Relaxed crystal structures

TiSiO4 (Cmc21), relaxed in r2SCAN:
{"group": "Cmc2_1", "cell": {"a": 5.35, "b": 7.92, "c": 6.26}, "sites": [["Ti", "4a", 0, -0.0046, 0.02], ["Si", "4a", 0, 0.3479, 0.2387], ["O", "4a", 0, 0.2308, 0.0296], ["O", "4a", 0, 0.2295, 0.4472], ["O", "8b", 0.2509, 0.4705, 0.2416]]}

BaTa2Si4O14 (Cmm2), relaxed in r2SCAN:
{"group": "Cmm2", "cell": {"a": 12.556, "b": 12.305, "c": 7.972}, "sites": [["Ba", "4d", 0.3157, 0, 0.0021], ["Ta", "4c", 0.25, 0.25, 0.2662], ["Ta", "4c", 0.25, 0.25, 0.7684], ["Si", "4d", 0.1199, 0, 0.2979], ["Si", "4d", 0.12, 0, 0.6977], ["Si", "4e", 0, 0.3742, 0.2986], ["Si", "4e", 0, 0.3746, 0.6987], ["O", "2a", 0, 0, 0.2243], ["O", "2a", 0, 0, 0.771], ["O", "2b", 0, 0.5, 0.2204], ["O", "2b", 0, 0.5, 0.777], ["O", "4d", 0.1151, 0, 0.4978], ["O", "4e", 0, 0.3826, 0.4986], ["O", "8f", 0.1853, 0.1044, 0.2315], ["O", "8f", 0.1853, 0.1039, 0.7647], ["O", "8f", 0.1086, 0.3214, 0.2317], ["O", "8f", 0.1081, 0.3215, 0.7659], ["O", "4c", 0.25, 0.25, 0.9995], ["O", "4c", 0.25, 0.25, 0.4978]]}

SrTa2Si4O14 (Pc), relaxed in r2SCAN:
{"group": "Pc", "cell": {"a": 7.784, "b": 8.751, "c": 8.756, "beta": 89.98}, "sites": [["Sr", "2a", 0.0003, 0.5642, 0.3297], ["Ta", "2a", 0.259, 0.7557, 0.0018], ["Ta", "2a", 0.7634, 0.758, 0], ["Si", "2a", 0.2953, 0.3785, 0.1222], ["Si", "2a", 0.7019, 0.3793, 0.1224], ["Si", "2a", 0.2962, 0.1341, 0.875], ["Si", "2a", 0.7008, 0.135, 0.8754], ["O", "2a", 0.2158, 0.2526, 0.0022], ["O", "2a", 0.7813, 0.2536, 0.0022], ["O", "2a", 0.4986, 0.3877, 0.0982], ["O", "2a", 0.4985, 0.1649, 0.8657], ["O", "2a", 0.2004, 0.5361, 0.0779], ["O", "2a", 0.7984, 0.5361, 0.0789], ["O", "2a", 0.21, 0.8145, 0.2162], ["O", "2a", 0.7885, 0.8153, 0.2171], ["O", "2a", 0.2612, 0.9606, 0.9235], ["O", "2a", 0.7364, 0.9618, 0.9243], ["O", "2a", 0.2444, 0.6573, 0.7956], ["O", "2a", 0.7517, 0.6574, 0.7956], ["O", "2a", 0.0004, 0.7565, 0.9794], ["O", "2a", 0.499, 0.7351, 0.0197]]}

BaTa2Si4O14 (Pc), relaxed in r2SCAN:
{"group": "Pc", "cell": {"a": 7.96, "b": 8.78, "c": 8.791, "beta": 89.99}, "sites": [["Ba", "2a", 0.0011, 0.5721, 0.3242], ["Ta", "2a", 0.2664, 0.7526, 0.0015], ["Ta", "2a", 0.7689, 0.7549, -0.0005], ["Si", "2a", 0.2992, 0.3709, 0.1227], ["Si", "2a", 0.6977, 0.3719, 0.1225], ["Si", "2a", 0.2985, 0.1262, 0.8756], ["Si", "2a", 0.6982, 0.1275, 0.8758], ["O", "2a", 0.2232, 0.2447, 0.0037], ["O", "2a", 0.7736, 0.2461, 0.0031], ["O", "2a", 0.4984, 0.3735, 0.1059], ["O", "2a", 0.4984, 0.1437, 0.8734], ["O", "2a", 0.217, 0.5317, 0.074], ["O", "2a", 0.7811, 0.5319, 0.0749], ["O", "2a", 0.2232, 0.8153, 0.2158], ["O", "2a", 0.7745, 0.8162, 0.2161], ["O", "2a", 0.2489, 0.9555, 0.9209], ["O", "2a", 0.7498, 0.9573, 0.921], ["O", "2a", 0.2413, 0.6628, 0.794], ["O", "2a", 0.7552, 0.6632, 0.7934], ["O", "2a", -0.0002, 0.7429, 0.995], ["O", "2a", 0.498, 0.74, 0.0127]]}

CaTa2Si4O14 (Pmc21), relaxed in r2SCAN:
{"group": "Pmc2_1", "cell": {"a": 7.719, "b": 8.769, "c": 8.76}, "sites": [["Ca", "2a", 0, 0.0124, 0], ["Ta", "4c", 0.2486, 0.2628, 0.3641], ["Si", "4c", 0.2941, 0.1169, 0.7441], ["Si", "4c", 0.2958, 0.3605, 0.9901], ["O", "2a", 0, 0.2542, 0.3933], ["O", "2b", 0.5, 0.11, 0.7641], ["O", "2b", 0.5, 0.2354, 0.3546], ["O", "2b", 0.5, 0.3296, 0.9952], ["O", "4c", 0.1995, 0.0413, 0.287], ["O", "4c", 0.2126, 0.2369, 0.87], ["O", "4c", 0.2157, 0.3237, 0.1546], ["O", "4c", 0.2398, 0.1568, 0.5723], ["O", "4c", 0.2605, 0.4667, 0.4394]]}

SrCaTa4Si8O28 (P1), relaxed in r2SCAN:
{"group": "P1", "cell": {"a": 7.743, "b": 8.76, "c": 8.756, "alpha": 89.77, "beta": 90.04, "gamma": 89.91}, "sites": [["Sr", "1a", -0.0006, 0.5502, 0.3387], ["Ca", "1a", -0.0018, 0.4823, 0.8621], ["Ta", "1a", 0.2416, 0.7624, 0.0028], ["Ta", "1a", 0.2561, 0.2425, 0.4991], ["Ta", "1a", 0.7447, 0.7602, 0.0038], ["Ta", "1a", 0.7603, 0.2397, 0.4986], ["Si", "1a", 0.2952, 0.3809, 0.1166], ["Si", "1a", 0.2936, 0.6191, 0.6251], ["Si", "1a", 0.7024, 0.3801, 0.1171], ["Si", "1a", 0.7041, 0.618, 0.6257], ["Si", "1a", 0.2948, 0.1378, 0.8716], ["Si", "1a", 0.2959, 0.8639, 0.3773], ["Si", "1a", 0.7028, 0.1364, 0.8726], ["Si", "1a", 0.7022, 0.8622, 0.3773], ["O", "1a", 0.2121, 0.2626, -0.0091], ["O", "1a", 0.2146, 0.7451, 0.5038], ["O", "1a", 0.7854, 0.261, -0.0082], ["O", "1a", 0.7833, 0.7431, 0.5039], ["O", "1a", 0.4988, 0.3931, 0.0884], ["O", "1a", 0.4989, 0.6149, 0.608], ["O", "1a", 0.4989, 0.1657, 0.8673], ["O", "1a", 0.499, 0.8312, 0.3682], ["O", "1a", 0.1953, 0.5384, 0.078], ["O", "1a", 0.2028, 0.4611, 0.578], ["O", "1a", 0.8018, 0.5374, 0.0772], ["O", "1a", 0.7963, 0.4598, 0.5814], ["O", "1a", 0.2104, 0.8141, 0.2174], ["O", "1a", 0.2141, 0.1736, 0.7075], ["O", "1a", 0.787, 0.811, 0.2175], ["O", "1a", 0.7847, 0.1703, 0.7086], ["O", "1a", 0.2587, 0.9661, 0.9289], ["O", "1a", 0.2607, 0.0379, 0.4201], ["O", "1a", 0.7374, 0.9647, 0.9307], ["O", "1a", 0.7392, 0.036, 0.4198], ["O", "1a", 0.2366, 0.6555, 0.7972], ["O", "1a", 0.2489, 0.3403, 0.2896], ["O", "1a", 0.7604, 0.656, 0.7978], ["O", "1a", 0.7482, 0.3406, 0.2904], ["O", "1a", -0.0022, 0.7557, 0.9777], ["O", "1a", 0.0003, 0.2481, 0.47], ["O", "1a", 0.4979, 0.7356, 0.0153], ["O", "1a", 0.4999, 0.2648, 0.5147]]}

SrTa2Si4O14 (P21), relaxed in r2SCAN:
{"group": "P2_1", "cell": {"a": 8.75, "b": 8.756, "c": 7.785, "beta": 90.17}, "sites": [["Sr", "2a", 0.5641, 0.3296, 0.0001], ["Ta", "2a", 0.7547, 0.0018, 0.2612], ["Ta", "2a", 0.759, -0.0002, 0.7655], ["Si", "2a", 0.3781, 0.1219, 0.2966], ["Si", "2a", 0.3796, 0.1224, 0.7031], ["Si", "2a", 0.1332, 0.8753, 0.2976], ["Si", "2a", 0.1358, 0.8749, 0.7022], ["O", "2a", 0.252, 0.002, 0.2172], ["O", "2a", 0.2542, 0.0022, 0.7825], ["O", "2a", 0.3876, 0.0982, 0.4999], ["O", "2a", 0.1648, 0.8656, 0.4998], ["O", "2a", 0.5353, 0.0771, 0.2014], ["O", "2a", 0.5369, 0.0795, 0.7994], ["O", "2a", 0.812, 0.2164, 0.2116], ["O", "2a", 0.8178, 0.2167, 0.7898], ["O", "2a", 0.9598, 0.9249, 0.2635], ["O", "2a", 0.9624, 0.9226, 0.739], ["O", "2a", 0.6571, 0.7957, 0.2463], ["O", "2a", 0.6575, 0.7953, 0.7539], ["O", "2a", 0.7566, 0.9794, 0.0022], ["O", "2a", 0.735, 0.0195, 0.5011]]}

SrNb2Si4O14 (Pc), relaxed in r2SCAN:
{"group": "Pc", "cell": {"a": 7.891, "b": 8.734, "c": 8.733, "beta": 89.93}, "sites": [["Sr", "2a", 0.002, 0.5674, 0.3286], ["Nb", "2a", 0.2708, 0.7555, 0.002], ["Nb", "2a", 0.7759, 0.7604, -0.0023], ["Si", "2a", 0.297, 0.3809, 0.1223], ["Si", "2a", 0.6995, 0.3825, 0.1225], ["Si", "2a", 0.2985, 0.1352, 0.8736], ["Si", "2a", 0.6973, 0.1368, 0.8742], ["O", "2a", 0.2209, 0.2531, 0.0027], ["O", "2a", 0.775, 0.2551, 0.0021], ["O", "2a", 0.4981, 0.3941, 0.0992], ["O", "2a", 0.4979, 0.1675, 0.8607], ["O", "2a", 0.1986, 0.5367, 0.0774], ["O", "2a", 0.8009, 0.5368, 0.0796], ["O", "2a", 0.2088, 0.8137, 0.2161], ["O", "2a", 0.7897, 0.8159, 0.2173], ["O", "2a", 0.2656, 0.9609, 0.9227], ["O", "2a", 0.7307, 0.9629, 0.9245], ["O", "2a", 0.2456, 0.656, 0.796], ["O", "2a", 0.7479, 0.6566, 0.796], ["O", "2a", 0, 0.7619, 0.9755], ["O", "2a", 0.4962, 0.7348, 0.0223]]}

SrCaTa3NbSi8O28 (P1), relaxed in r2SCAN:
{"group": "P1", "cell": {"a": 7.767, "b": 8.757, "c": 8.748, "alpha": 89.79, "beta": 89.98, "gamma": 89.92}, "sites": [["Sr", "1a", 0.0021, 0.5507, 0.3388], ["Ca", "1a", 0.002, 0.4833, 0.861], ["Ta", "1a", 0.2559, 0.7611, 0.0034], ["Nb", "1a", 0.2628, 0.242, 0.5005], ["Ta", "1a", 0.7589, 0.7617, 0.0027], ["Ta", "1a", 0.7674, 0.2396, 0.4974], ["Si", "1a", 0.2963, 0.3816, 0.117], ["Si", "1a", 0.294, 0.6188, 0.625], ["Si", "1a", 0.7022, 0.381, 0.1169], ["Si", "1a", 0.7034, 0.617, 0.6252], ["Si", "1a", 0.2951, 0.1374, 0.8722], ["Si", "1a", 0.2969, 0.8633, 0.3763], ["Si", "1a", 0.7021, 0.1372, 0.8721], ["Si", "1a", 0.7013, 0.8621, 0.3773], ["O", "1a", 0.2134, 0.2624, -0.0081], ["O", "1a", 0.216, 0.7451, 0.5036], ["O", "1a", 0.7843, 0.2614, -0.0083], ["O", "1a", 0.7819, 0.7432, 0.5041], ["O", "1a", 0.4992, 0.3947, 0.0879], ["O", "1a", 0.4987, 0.6123, 0.6072], ["O", "1a", 0.4986, 0.1656, 0.8665], ["O", "1a", 0.4992, 0.8293, 0.3663], ["O", "1a", 0.197, 0.5391, 0.0763], ["O", "1a", 0.1998, 0.4615, 0.581], ["O", "1a", 0.8034, 0.5375, 0.0784], ["O", "1a", 0.7965, 0.4596, 0.5795], ["O", "1a", 0.2106, 0.8128, 0.217], ["O", "1a", 0.2132, 0.1729, 0.7082], ["O", "1a", 0.7884, 0.8128, 0.2178], ["O", "1a", 0.7844, 0.1714, 0.7083], ["O", "1a", 0.2596, 0.9657, 0.9299], ["O", "1a", 0.2634, 0.0379, 0.4193], ["O", "1a", 0.7377, 0.9654, 0.9296], ["O", "1a", 0.7358, 0.036, 0.4207], ["O", "1a", 0.2387, 0.6578, 0.7973], ["O", "1a", 0.2495, 0.3432, 0.2905], ["O", "1a", 0.7595, 0.6544, 0.7976], ["O", "1a", 0.7458, 0.3399, 0.2906], ["O", "1a", 0, 0.7558, 0.9768], ["O", "1a", 0.0013, 0.246, 0.4681], ["O", "1a", 0.4996, 0.7367, 0.0159], ["O", "1a", 0.498, 0.2657, 0.5167]]}

SrTa2Si4O14 (Pc), relaxed in HSEsol:
{"group": "Pc", "cell": {"a": 7.726, "b": 8.709, "c": 8.715, "beta": 89.99}, "sites": [["Sr", "2a", 0, 0.5609, 0.3308], ["Ta", "2a", 0.2569, 0.7559, 0.0015], ["Ta", "2a", 0.7613, 0.7578, 0.0001], ["Si", "2a", 0.2946, 0.3784, 0.1221], ["Si", "2a", 0.7028, 0.3791, 0.1223], ["Si", "2a", 0.2954, 0.1342, 0.8752], ["Si", "2a", 0.7017, 0.135, 0.8756], ["O", "2a", 0.2141, 0.2536, 0.0013], ["O", "2a", 0.7832, 0.2544, 0.0014], ["O", "2a", 0.4987, 0.3861, 0.0988], ["O", "2a", 0.4986, 0.1644, 0.8678], ["O", "2a", 0.2004, 0.5367, 0.0779], ["O", "2a", 0.7984, 0.5366, 0.0788], ["O", "2a", 0.2111, 0.8144, 0.2155], ["O", "2a", 0.7873, 0.815, 0.2163], ["O", "2a", 0.2597, 0.9606, 0.9237], ["O", "2a", 0.738, 0.9616, 0.9244], ["O", "2a", 0.2428, 0.657, 0.7956], ["O", "2a", 0.7537, 0.6569, 0.7956], ["O", "2a", 0.0003, 0.7555, 0.9796], ["O", "2a", 0.4992, 0.7352, 0.0175]]}

SrCaGeTa4Si7O28 (P1), relaxed in r2SCAN:
{"group": "P1", "cell": {"a": 7.78, "b": 8.753, "c": 8.803, "alpha": 89.75, "beta": 89.99, "gamma": 90.27}, "sites": [["Sr", "1a", -0.0017, 0.5583, 0.3369], ["Ca", "1a", 0.0004, 0.4793, 0.8536], ["Ta", "1a", 0.2606, 0.7589, 0.0034], ["Ta", "1a", 0.2583, 0.2382, 0.5012], ["Ta", "1a", 0.7639, 0.7625, 0.0018], ["Ta", "1a", 0.7629, 0.2396, 0.4979], ["Ge", "1a", 0.2948, 0.3781, 0.1153], ["Si", "1a", 0.2947, 0.6171, 0.6272], ["Si", "1a", 0.7126, 0.3805, 0.1167], ["Si", "1a", 0.7042, 0.6185, 0.6261], ["Si", "1a", 0.2977, 0.1334, 0.8684], ["Si", "1a", 0.2968, 0.8606, 0.3756], ["Si", "1a", 0.7002, 0.1384, 0.8726], ["Si", "1a", 0.7012, 0.8621, 0.3765], ["O", "1a", 0.2007, 0.258, -0.0221], ["O", "1a", 0.217, 0.7395, 0.5018], ["O", "1a", 0.7897, 0.2606, -0.0096], ["O", "1a", 0.7815, 0.7445, 0.504], ["O", "1a", 0.5108, 0.3968, 0.088], ["O", "1a", 0.4994, 0.6143, 0.6114], ["O", "1a", 0.4983, 0.175, 0.8696], ["O", "1a", 0.4991, 0.8294, 0.3683], ["O", "1a", 0.1832, 0.5429, 0.0701], ["O", "1a", 0.2047, 0.4551, 0.5908], ["O", "1a", 0.8109, 0.5383, 0.0754], ["O", "1a", 0.7957, 0.4609, 0.5795], ["O", "1a", 0.2125, 0.8075, 0.2172], ["O", "1a", 0.22, 0.1565, 0.7026], ["O", "1a", 0.7866, 0.8105, 0.2182], ["O", "1a", 0.7791, 0.1708, 0.708], ["O", "1a", 0.271, 0.9638, 0.9326], ["O", "1a", 0.2608, 0.0358, 0.4143], ["O", "1a", 0.7281, 0.9658, 0.9302], ["O", "1a", 0.7372, 0.0366, 0.418], ["O", "1a", 0.2354, 0.6611, 0.7963], ["O", "1a", 0.2367, 0.3472, 0.2999], ["O", "1a", 0.7631, 0.6557, 0.7969], ["O", "1a", 0.7585, 0.3406, 0.2893], ["O", "1a", 0, 0.7684, 0.9769], ["O", "1a", 0.0005, 0.2424, 0.4787], ["O", "1a", 0.4996, 0.7305, 0.0164], ["O", "1a", 0.4993, 0.2639, 0.5104]]}

NaTaWSi4O14 (Pc), relaxed in r2SCAN:
{"group": "Pc", "cell": {"a": 7.893, "b": 8.675, "c": 8.615, "beta": 89.92}, "sites": [["Na", "2a", 0.9901, 0.6182, 0.306], ["W", "2a", 0.2632, 0.7551, 0.0015], ["Ta", "2a", 0.7807, 0.7577, -0.0014], ["Si", "2a", 0.299, 0.3848, 0.1207], ["Si", "2a", 0.699, 0.3853, 0.1231], ["Si", "2a", 0.2999, 0.136, 0.8744], ["Si", "2a", 0.6986, 0.1362, 0.8767], ["O", "2a", 0.2195, 0.2597, -0.0021], ["O", "2a", 0.7764, 0.2601, 0.0004], ["O", "2a", 0.4983, 0.3992, 0.0918], ["O", "2a", 0.4984, 0.1668, 0.8605], ["O", "2a", 0.2106, 0.5497, 0.088], ["O", "2a", 0.7913, 0.5469, 0.0913], ["O", "2a", 0.213, 0.8283, 0.2087], ["O", "2a", 0.7902, 0.827, 0.2153], ["O", "2a", 0.2649, 0.9606, 0.9274], ["O", "2a", 0.7286, 0.9629, 0.9318], ["O", "2a", 0.2606, 0.6685, 0.797], ["O", "2a", 0.7327, 0.6665, 0.7985], ["O", "2a", 0.0097, 0.7653, 0.9737], ["O", "2a", 0.4843, 0.7414, 0.0254]]}

SrCaTa3NbSi8O28 (P1), relaxed in r2SCAN:
{"group": "P1", "cell": {"a": 14.351, "b": 5.308, "c": 7.75, "alpha": 90, "beta": 90.24, "gamma": 90.52}, "sites": [["Sr", "1a", 0.3039, 0.0378, 0.0016], ["Ca", "1a", 0.8248, -0.08, -0.0025], ["Ta", "1a", 0.0021, 0.0003, 0.2515], ["Ta", "1a", 0.0036, 0.0002, 0.7526], ["Nb", "1a", 0.5016, -0.0044, 0.2645], ["Ta", "1a", 0.5031, -0.0076, 0.7675], ["Si", "1a", 0.1461, 0.5302, 0.2975], ["Si", "1a", 0.8528, 0.4806, 0.2928], ["Si", "1a", 0.3521, 0.4984, 0.2947], ["Si", "1a", 0.6466, 0.4693, 0.2986], ["Si", "1a", 0.1475, 0.5301, 0.7033], ["Si", "1a", 0.8542, 0.4802, 0.705], ["Si", "1a", 0.3536, 0.4995, 0.7038], ["Si", "1a", 0.648, 0.471, 0.7019], ["O", "1a", 0.0712, 0.3102, 0.2628], ["O", "1a", 0.9161, 0.7011, 0.2087], ["O", "1a", 0.4124, 0.281, 0.2063], ["O", "1a", 0.5746, 0.6936, 0.2704], ["O", "1a", 0.0733, 0.3092, 0.7388], ["O", "1a", 0.9182, 0.6995, 0.7894], ["O", "1a", 0.4146, 0.2834, 0.7928], ["O", "1a", 0.5769, 0.6963, 0.7312], ["O", "1a", 0.1143, 0.7977, 0.2191], ["O", "1a", 0.8775, 0.1976, 0.2327], ["O", "1a", 0.378, 0.7836, 0.2447], ["O", "1a", 0.6102, 0.2081, 0.2167], ["O", "1a", 0.1161, 0.7973, 0.7825], ["O", "1a", 0.8785, 0.1968, 0.7646], ["O", "1a", 0.3799, 0.785, 0.7529], ["O", "1a", 0.6124, 0.2109, 0.786], ["O", "1a", 0.2457, 0.4437, 0.214], ["O", "1a", 0.7484, 0.5503, 0.2158], ["O", "1a", 0.2479, 0.4451, 0.7859], ["O", "1a", 0.7506, 0.5522, 0.7834], ["O", "1a", 0.1625, 0.569, 0.5004], ["O", "1a", 0.8578, 0.5041, 0.4989], ["O", "1a", 0.3512, 0.4564, 0.4994], ["O", "1a", 0.666, 0.4227, 0.5004], ["O", "1a", 0.9918, 0.0265, 0], ["O", "1a", -0.0053, 0.9623, 0.5002], ["O", "1a", 0.4908, 0.9493, 0.0024], ["O", "1a", 0.4947, 0.0398, 0.5007]]}
